Relaxed structures: P21/c La2SiO5(10-1) on Fd-3m Si(100)

2 cells of La2SiO5(10-1) on 10 of Si(100), with [010] along [011]; the film is strained by +2.4% and −0.8% in the plane and −0.3% along its normal. The learned potential PET-MAD placed the film on the substrate, for up to three pairs of terminations. DFT then relaxed up to 6 Å on each side of the interface, with the rest of the substrate held and the rest of the film rigid, and the same atoms of each slab alone.

The interface (20 H, 48 La, 120 O and 194 Si atoms), relaxed in r2SCAN+rVV10:
382
Lattice="7.6806 0 0 0 19.2015 0 0 0 56" pbc="T T F"
H 1.923 1.659 6.646
H 5.763 1.659 6.646
H 1.923 5.5 6.646
H 5.763 5.5 6.646
H 1.923 9.34 6.646
H 5.763 9.34 6.646
H 1.923 13.18 6.646
H 5.763 13.18 6.646
H 1.923 17.021 6.646
H 5.763 17.021 6.646
H 1.915 3.691 7.796
H 5.755 3.691 7.796
H 1.915 7.531 7.796
H 5.755 7.531 7.796
H 1.915 11.371 7.796
H 5.755 11.371 7.796
H 1.915 15.211 7.796
H 5.755 15.211 7.796
H 1.915 19.052 7.796
H 5.755 19.052 7.796
Si 1.92 2.223 8.02
Si 5.76 2.223 8.02
Si 1.92 6.063 8.02
Si 5.76 6.063 8.02
Si 1.92 9.904 8.02
Si 5.76 9.904 8.02
Si 1.92 13.744 8.02
Si 5.76 13.744 8.02
Si 1.92 17.584 8.02
Si 5.76 17.584 8.02
Si 3.839 1.895 9.311
Si 7.679 1.895 9.311
Si 3.839 5.736 9.311
Si 7.679 5.736 9.311
Si 3.839 9.576 9.311
Si 7.679 9.576 9.311
Si 3.839 13.416 9.311
Si 7.679 13.416 9.311
Si 3.839 17.257 9.311
Si 7.679 17.257 9.311
Si 0 3.818 10.667
Si 3.841 3.818 10.667
Si 0 7.658 10.667
Si 3.841 7.658 10.667
Si 0 11.498 10.667
Si 3.841 11.498 10.667
Si 0 15.339 10.667
Si 3.841 15.339 10.667
Si 0 19.179 10.667
Si 3.841 19.179 10.667
Si 1.92 0.002 12.023
Si 5.76 0.002 12.023
Si 1.92 3.842 12.023
Si 5.76 3.842 12.023
Si 1.92 7.683 12.023
Si 5.76 7.683 12.023
Si 1.92 11.523 12.023
Si 5.76 11.523 12.023
Si 1.92 15.363 12.023
Si 5.76 15.363 12.023
Si 1.92 1.92 13.378
Si 5.76 1.92 13.378
Si 1.92 5.76 13.378
Si 5.76 5.76 13.378
Si 1.92 9.601 13.378
Si 5.76 9.601 13.378
Si 1.92 13.441 13.378
Si 5.76 13.441 13.378
Si 1.92 17.281 13.378
Si 5.76 17.281 13.378
Si 0 1.92 14.736
Si 3.84 1.92 14.736
Si 0 5.76 14.736
Si 3.84 5.76 14.736
Si 0 9.601 14.736
Si 3.84 9.601 14.736
Si 0 13.441 14.736
Si 3.84 13.441 14.736
Si 0 17.281 14.736
Si 3.84 17.281 14.736
Si 0 0 16.093
Si 3.84 0 16.093
Si 0 3.84 16.093
Si 3.84 3.84 16.093
Si 0 7.681 16.093
Si 3.84 7.681 16.093
Si 0 11.521 16.093
Si 3.84 11.521 16.093
Si 0 15.361 16.093
Si 3.84 15.361 16.093
Si 1.92 0 17.451
Si 5.76 0 17.451
Si 1.92 3.84 17.451
Si 5.76 3.84 17.451
Si 1.92 7.681 17.451
Si 5.76 7.681 17.451
Si 1.92 11.521 17.451
Si 5.76 11.521 17.451
Si 1.92 15.361 17.451
Si 5.76 15.361 17.451
Si 1.92 1.92 18.809
Si 5.76 1.92 18.809
Si 1.92 5.76 18.809
Si 5.76 5.76 18.809
Si 1.92 9.601 18.809
Si 5.76 9.601 18.809
Si 1.92 13.441 18.809
Si 5.76 13.441 18.809
Si 1.92 17.281 18.809
Si 5.76 17.281 18.809
Si 0 1.92 20.167
Si 3.84 1.92 20.167
Si 0 5.76 20.167
Si 3.84 5.76 20.167
Si 0 9.601 20.167
Si 3.84 9.601 20.167
Si 0 13.441 20.167
Si 3.84 13.441 20.167
Si 0 17.281 20.167
Si 3.84 17.281 20.167
Si 0 0 21.524
Si 3.84 0 21.524
Si 0 3.84 21.524
Si 3.84 3.84 21.524
Si 0 7.681 21.524
Si 3.84 7.681 21.524
Si 0 11.521 21.524
Si 3.84 11.521 21.524
Si 0 15.361 21.524
Si 3.84 15.361 21.524
Si 1.92 0 22.882
Si 5.76 0 22.882
Si 1.92 3.84 22.882
Si 5.76 3.84 22.882
Si 1.92 7.681 22.882
Si 5.76 7.681 22.882
Si 1.92 11.521 22.882
Si 5.76 11.521 22.882
Si 1.92 15.361 22.882
Si 5.76 15.361 22.882
Si 1.92 1.92 24.24
Si 5.76 1.92 24.24
Si 1.92 5.76 24.24
Si 5.76 5.76 24.24
Si 1.92 9.601 24.24
Si 5.76 9.601 24.24
Si 1.92 13.441 24.24
Si 5.76 13.441 24.24
Si 1.92 17.281 24.24
Si 5.76 17.281 24.24
Si 0 5.781 25.544
Si 7.668 13.425 25.538
Si 3.852 1.882 25.603
Si 7.664 2.004 25.596
Si 7.674 9.532 25.606
Si 3.837 9.66 25.618
Si 0.019 17.273 25.551
Si 3.835 5.781 25.654
Si 3.848 13.445 25.669
Si 3.855 17.261 25.671
Si 0.004 0.03 26.831
Si 7.653 11.502 26.852
Si 0.023 15.339 26.864
Si 3.948 0.003 27.041
Si 3.866 3.777 26.962
Si 7.613 3.956 26.974
Si 7.64 7.59 26.995
Si 3.791 7.774 26.99
Si 3.825 11.536 27.091
Si 3.921 15.346 27.091
Si 1.935 19.172 28.246
Si 1.92 3.919 28.273
Si 1.774 11.475 28.337
Si 1.882 15.291 28.292
Si 5.929 0.003 28.373
Si 5.718 3.906 28.419
Si 5.697 7.608 28.356
Si 1.861 7.761 28.393
Si 5.856 11.577 28.354
Si 5.935 15.328 28.41
Si 1.036 1.924 29.081
Si 1.362 17.257 29.395
Si 6.38 9.572 29.491
Si 6.692 17.293 29.545
Si 6.429 1.937 29.609
Si 2.571 5.799 29.559
Si 1.191 13.4 29.567
Si 1.153 9.652 29.723
Si 5.03 5.78 29.755
Si 6.409 13.44 29.756
O 5.611 9.59 31.032
O 1.816 5.817 31.111
O 1.916 13.211 31.139
O 6.508 17.332 31.263
O 4.397 18.929 31.43
O 2.52 3.381 31.869
O 1.354 15.68 32.086
La 4.364 2.02 32.205
O 7.465 7.921 32.222
La 2.452 8.132 32.189
La 2.444 17.812 32.152
La 4.463 11.885 32.341
Si 5.589 18.25 32.287
Si 2.198 4.857 32.435
Si 6.12 8.791 32.423
Si 2.161 14.326 32.401
O 6.135 3.393 32.477
La 0.405 2.191 32.597
La 0.526 11.521 32.647
O 3.756 14.339 32.648
La 6.333 5.656 32.729
La 6.494 15.082 32.728
O 6.376 12.843 32.902
O 4.906 7.856 32.988
O 2.647 10.35 33.001
O 6.374 0.208 33.117
O 2.273 0.745 33.052
O 3.354 5.665 33.194
O 4.881 17.109 33.23
O 0.845 4.655 33.333
O 6.318 10.094 33.373
O 1.341 13.622 33.621
O 1.974 7.98 34.485
O 2.099 17.526 34.515
O 4.351 2.143 34.772
O 4.325 11.819 34.8
O 7.429 16.151 34.758
O 5.546 4.66 34.901
O 0.443 2.037 34.98
O 7.219 6.679 34.998
O 5.557 14.337 34.973
O 0.53 11.465 35.074
La 4.069 6.648 35.323
La 2.403 0.681 35.426
La 4.081 16.233 35.367
La 2.49 10.264 35.465
Si 0.916 16.954 35.509
Si 0.852 7.412 35.562
La 6.261 0.638 35.743
Si 4.715 3.48 35.673
Si 4.727 13.127 35.702
La 6.288 10.246 35.8
La 0.196 4.304 35.876
La 0.285 13.777 35.852
O 4.326 8.881 36.182
O 4.332 18.513 36.161
O 3.399 4.154 36.303
O 3.415 13.798 36.347
O 0.428 18.291 36.324
O 1.737 6.321 36.424
O 0.489 8.74 36.438
O 1.735 15.906 36.465
O 5.858 2.911 36.724
O 5.858 12.512 36.724
O 4.722 6.461 37.664
O 4.722 16.062 37.664
O 1.16 3.051 37.919
O 1.16 12.652 37.919
O 2.452 0.681 37.977
O 2.452 10.282 37.977
O 7.142 5.187 38.081
O 7.142 14.788 38.081
O 6.269 0.501 38.205
O 6.269 10.102 38.205
La 2.67 5.161 38.482
La 2.67 14.762 38.482
La 4.326 8.771 38.614
La 4.326 18.372 38.614
Si 5.861 5.915 38.722
Si 5.861 15.515 38.722
Si 2.021 2.002 38.836
Si 2.021 11.602 38.836
La 0.486 8.751 38.945
La 0.486 18.352 38.945
La 6.51 2.758 39.078
La 6.51 12.358 39.078
O 2.432 7.418 39.359
O 2.432 17.019 39.359
O 3.303 2.728 39.475
O 3.303 12.329 39.475
O 5 4.869 39.644
O 6.295 7.235 39.579
O 5 14.47 39.644
O 6.295 16.836 39.579
O 0.886 1.456 39.9
O 0.886 11.057 39.9
O 2.021 5.003 40.835
O 2.021 14.604 40.835
O 5.585 1.597 41.092
O 5.585 11.197 41.092
O 4.287 8.832 41.151
O 4.287 18.433 41.151
O 7.281 3.738 41.254
O 7.281 13.338 41.254
O 0.469 8.645 41.378
O 0.469 18.246 41.378
La 4.074 3.708 41.656
La 4.074 13.309 41.656
La 2.418 7.316 41.785
La 2.418 16.917 41.785
Si 0.882 4.461 41.897
Si 0.882 14.062 41.897
Si 4.722 0.549 42.011
Si 4.722 10.15 42.011
La 6.256 7.295 42.119
La 6.256 16.896 42.119
La 0.235 1.298 42.251
La 0.235 10.899 42.251
O 4.312 5.964 42.531
O 4.312 15.564 42.531
O 3.441 1.277 42.65
O 3.441 10.878 42.65
O 1.743 3.417 42.82
O 0.449 5.782 42.753
O 1.743 13.017 42.82
O 0.449 15.383 42.753
O 5.858 0.003 43.071
O 5.858 9.603 43.071
O 4.722 3.552 44.011
O 4.722 13.153 44.011
O 1.16 0.143 44.266
O 2.452 7.373 44.325
O 1.16 9.743 44.266
O 2.452 16.974 44.325
O 7.113 2.252 44.426
O 7.113 11.853 44.426
O 6.283 7.152 44.542
O 6.283 16.753 44.542
La 2.677 2.215 44.818
La 2.677 11.815 44.818
La 4.33 5.859 44.965
La 4.33 15.459 44.965
Si 5.838 2.976 45.075
Si 5.838 12.577 45.075
Si 2.006 8.688 45.18
Si 2.006 18.289 45.18
La 0.475 5.827 45.294
La 0.475 15.427 45.294
La 6.457 9.466 45.44
La 6.457 19.067 45.44
O 2.445 4.502 45.706
O 2.445 14.103 45.706
O 3.275 9.42 45.835
O 3.275 19.021 45.835
O 4.976 1.891 45.941
O 6.279 4.304 45.941
O 4.976 11.492 45.941
O 6.279 13.904 45.941
O 0.88 8.121 46.241
O 0.88 17.721 46.241
O 1.999 2.058 47.124
O 1.999 11.659 47.124
O 5.679 8.266 47.424
O 5.679 17.867 47.424
O 4.349 5.867 47.49
O 4.349 15.467 47.49
O 7.247 0.806 47.566
O 7.247 10.406 47.566
O 0.555 5.782 47.741
O 0.555 15.383 47.741
La 2.466 4.303 48.044
La 2.466 13.904 48.044
La 3.898 0.697 48.064
La 3.898 10.297 48.064
Si 0.827 1.573 48.206
Si 0.827 11.174 48.206
Si 4.816 7.2 48.349
Si 4.816 16.8 48.349
La 6.217 4.336 48.424
La 6.217 13.936 48.424
La 0.3 7.981 48.512
La 0.3 17.582 48.512
O 4.327 3.009 48.716
O 4.327 12.61 48.716
O 0.451 2.987 48.923
O 3.535 8.002 48.89
O 0.451 12.588 48.923
O 3.535 17.602 48.89
O 1.633 0.451 49.063
O 1.633 10.052 49.063
O 5.976 6.617 49.354
O 5.976 16.218 49.354

The strained slab of P21/c La2SiO5(10-1) alone (48 La, 120 O and 24 Si atoms), relaxed in r2SCAN+rVV10:
192
Lattice="7.6806 0 0 0 19.2015 0 0 0 32" pbc="T T F"
O 4.633 9.501 7.009
O 4.633 19.101 7.009
O 1.331 6.092 7.287
O 1.331 15.693 7.287
O 2.488 3.54 7.418
O 7.066 8.106 7.438
O 2.488 13.14 7.418
O 7.066 17.707 7.438
O 6.285 3.515 7.667
O 6.285 13.116 7.667
La 4.397 2.187 7.943
La 2.66 8.129 7.859
La 4.397 11.787 7.943
La 2.66 17.73 7.859
Si 5.807 8.921 8.007
Si 5.807 18.522 8.007
Si 2.132 4.959 8.141
Si 2.132 14.56 8.141
La 0.481 2.237 8.32
La 6.73 5.835 8.307
La 0.481 11.838 8.32
La 6.73 15.435 8.307
O 2.373 0.752 8.62
O 2.373 10.353 8.62
O 3.416 5.716 8.758
O 3.416 15.316 8.758
O 6.288 0.656 8.856
O 6.288 10.257 8.856
O 4.957 7.863 8.953
O 4.957 17.463 8.953
O 0.965 4.485 9.236
O 0.965 14.086 9.236
O 2.07 7.99 10.132
O 2.07 17.591 10.132
O 4.341 2.222 10.415
O 5.647 4.643 10.444
O 4.341 11.823 10.415
O 5.647 14.243 10.444
O 7.334 6.717 10.538
O 7.334 16.318 10.538
O 0.501 2.032 10.656
O 0.501 11.633 10.656
La 4.153 6.656 10.931
La 4.153 16.256 10.931
La 2.453 0.695 11.076
La 2.453 10.296 11.076
Si 0.929 7.444 11.191
Si 0.929 17.045 11.191
Si 4.775 3.547 11.294
Si 4.775 13.148 11.294
La 6.282 0.674 11.397
La 6.282 10.274 11.397
La 0.252 4.312 11.551
La 0.252 13.913 11.551
O 4.342 8.974 11.825
O 4.343 18.575 11.825
O 3.488 4.271 11.927
O 3.488 13.871 11.927
O 0.508 8.793 12.017
O 0.508 18.393 12.017
O 1.758 6.373 12.107
O 1.758 15.974 12.107
O 5.886 2.96 12.361
O 5.886 12.561 12.361
O 4.75 6.51 13.3
O 4.75 16.11 13.3
O 2.48 0.73 13.614
O 1.188 3.1 13.556
O 2.48 10.331 13.614
O 1.188 12.701 13.556
O 7.17 5.236 13.718
O 7.17 14.837 13.718
O 6.298 0.55 13.842
O 6.298 10.151 13.842
La 2.698 5.21 14.118
La 2.698 14.81 14.118
La 4.354 8.82 14.251
La 4.354 18.421 14.251
Si 5.889 5.963 14.359
Si 5.889 15.564 14.359
Si 2.049 2.05 14.473
Si 2.049 11.651 14.473
La 0.514 8.8 14.582
La 0.514 18.4 14.582
La 6.538 2.807 14.714
La 6.538 12.407 14.714
O 2.46 7.467 14.996
O 2.46 17.068 14.996
O 3.331 2.777 15.112
O 3.331 12.377 15.112
O 6.324 7.284 15.216
O 6.324 16.885 15.216
O 5.028 4.918 15.281
O 5.028 14.518 15.281
O 0.915 1.505 15.537
O 0.915 11.106 15.537
O 2.049 5.052 16.472
O 2.049 14.653 16.472
O 5.614 1.645 16.729
O 5.614 11.246 16.729
O 4.315 8.881 16.787
O 4.315 18.481 16.787
O 7.309 3.786 16.891
O 7.309 13.387 16.891
O 0.498 8.694 17.015
O 0.498 18.295 17.015
La 4.103 3.756 17.293
La 4.103 13.357 17.293
La 2.446 7.365 17.422
La 2.446 16.966 17.422
Si 0.911 4.51 17.534
Si 0.911 14.11 17.534
Si 4.75 0.598 17.648
Si 4.75 10.199 17.648
La 6.285 7.344 17.756
La 6.285 16.944 17.756
La 0.263 1.347 17.888
La 0.263 10.948 17.888
O 4.34 6.012 18.168
O 4.34 15.613 18.168
O 3.469 1.326 18.286
O 3.469 10.927 18.286
O 0.477 5.831 18.389
O 0.477 15.432 18.389
O 1.772 3.465 18.456
O 1.772 13.066 18.456
O 5.886 0.051 18.708
O 5.886 9.652 18.708
O 4.75 3.601 19.648
O 4.75 13.202 19.648
O 1.188 0.192 19.903
O 1.188 9.792 19.903
O 2.48 7.422 19.961
O 2.48 17.023 19.961
O 7.142 2.301 20.063
O 7.142 11.902 20.063
O 6.311 7.201 20.179
O 6.311 16.802 20.179
La 2.705 2.263 20.455
La 2.705 11.864 20.455
La 4.358 5.907 20.601
La 4.358 15.508 20.601
Si 5.866 3.025 20.712
Si 5.866 12.626 20.712
Si 2.034 8.737 20.816
Si 2.034 18.338 20.816
La 0.504 5.875 20.931
La 0.504 15.476 20.931
La 6.485 9.514 21.077
La 6.485 19.115 21.077
O 2.473 4.551 21.342
O 2.473 14.152 21.342
O 3.303 9.469 21.471
O 3.303 19.069 21.471
O 5.004 1.94 21.578
O 6.307 4.352 21.578
O 5.004 11.541 21.578
O 6.307 13.953 21.578
O 0.908 8.169 21.878
O 0.908 17.77 21.878
O 2.027 2.106 22.76
O 2.027 11.707 22.76
O 4.377 5.915 23.127
O 5.707 8.315 23.061
O 4.377 15.516 23.127
O 5.707 17.916 23.061
O 7.275 0.854 23.202
O 7.275 10.455 23.202
O 0.583 5.831 23.378
O 0.583 15.432 23.378
La 3.926 0.745 23.701
La 2.495 4.352 23.681
La 3.926 10.346 23.701
La 2.495 13.953 23.681
Si 0.856 1.622 23.843
Si 0.856 11.223 23.843
Si 4.844 7.248 23.986
Si 4.844 16.849 23.986
La 6.245 4.384 24.061
La 0.328 8.03 24.149
La 6.245 13.985 24.061
La 0.328 17.631 24.149
O 4.355 3.058 24.353
O 4.355 12.659 24.353
O 3.563 8.05 24.527
O 3.563 17.651 24.527
O 0.479 3.036 24.56
O 0.479 12.636 24.56
O 1.661 0.5 24.7
O 1.661 10.101 24.7
O 6.004 6.666 24.991
O 6.004 16.266 24.991
